Relaxed structures from a DFT study of gaseous B(NMe2)2; name: bis(dimethylamido)boron

They can include metastable forms and fragments. An ion may have rearranged or come apart. Learned potentials proposed many of the starting structures.

The neutral form of B(NMe2)2 (1 B, 4 C, 12 H and 2 N atoms, doublet), relaxed in ωB97X-D3(BJ):
19
pbc="F F F"
B 0.001 0.19 -0.86
C -2.289 1.182 -0.772
N -1.229 0.372 -0.199
C -1.621 -0.32 1.019
H -1.943 1.632 -1.712
H -2.587 1.994 -0.084
H -3.187 0.572 -0.984
H -2.586 -0.836 0.871
H -0.875 -1.078 1.29
H -1.742 0.376 1.871
C 1.619 -0.142 1.061
N 1.229 -0.254 -0.335
C 2.291 -0.745 -1.195
H 0.872 0.43 1.626
H 1.74 -1.133 1.539
H 2.584 0.389 1.146
H 1.947 -0.756 -2.239
H 2.589 -1.772 -0.915
H 3.189 -0.103 -1.128

The cation of B(NMe2)2 (1 B, 4 C, 12 H and 2 N atoms, charge +1, singlet), relaxed in ωB97X-D3(BJ):
19
pbc="F F F"
B 0 0 0
C -0.155 0.522 2.396
N -0.745 0.285 1.066
C -2.215 0.383 0.992
H 0.938 0.426 2.35
H -0.554 -0.216 3.107
H -0.417 1.535 2.734
H -2.528 1.391 1.299
H -2.662 -0.361 1.668
H -2.558 0.193 -0.034
C 1.28 0.765 -1.952
N 0.745 -0.285 -1.066
C 1.09 -1.67 -1.436
H 2.379 0.709 -1.96
H 0.899 0.609 -2.972
H 0.97 1.757 -1.597
H 2.183 -1.786 -1.434
H 0.649 -2.376 -0.719
H 0.701 -1.884 -2.442

The anion of B(NMe2)2 (1 B, 4 C, 12 H and 2 N atoms, charge -1, singlet), relaxed in ωB97X-D3(BJ):
19
pbc="F F F"
B -0.59 -0.536 -0.757
C 0.352 1.774 -0.101
N 0.187 0.681 -1.037
C 0.392 1.103 -2.401
H -0.144 2.695 -0.478
H 1.415 2.042 0.084
H -0.112 1.526 0.864
H 0.142 0.267 -3.068
H 1.444 1.411 -2.585
H -0.255 1.97 -2.672
C -1.362 -1.99 1.15
N -0.487 -0.96 0.645
C 0.702 -0.813 1.458
H -2.182 -2.135 0.433
H -1.791 -1.721 2.14
H -0.833 -2.963 1.276
H 0.523 -0.268 2.412
H 1.115 -1.806 1.737
H 1.484 -0.279 0.901
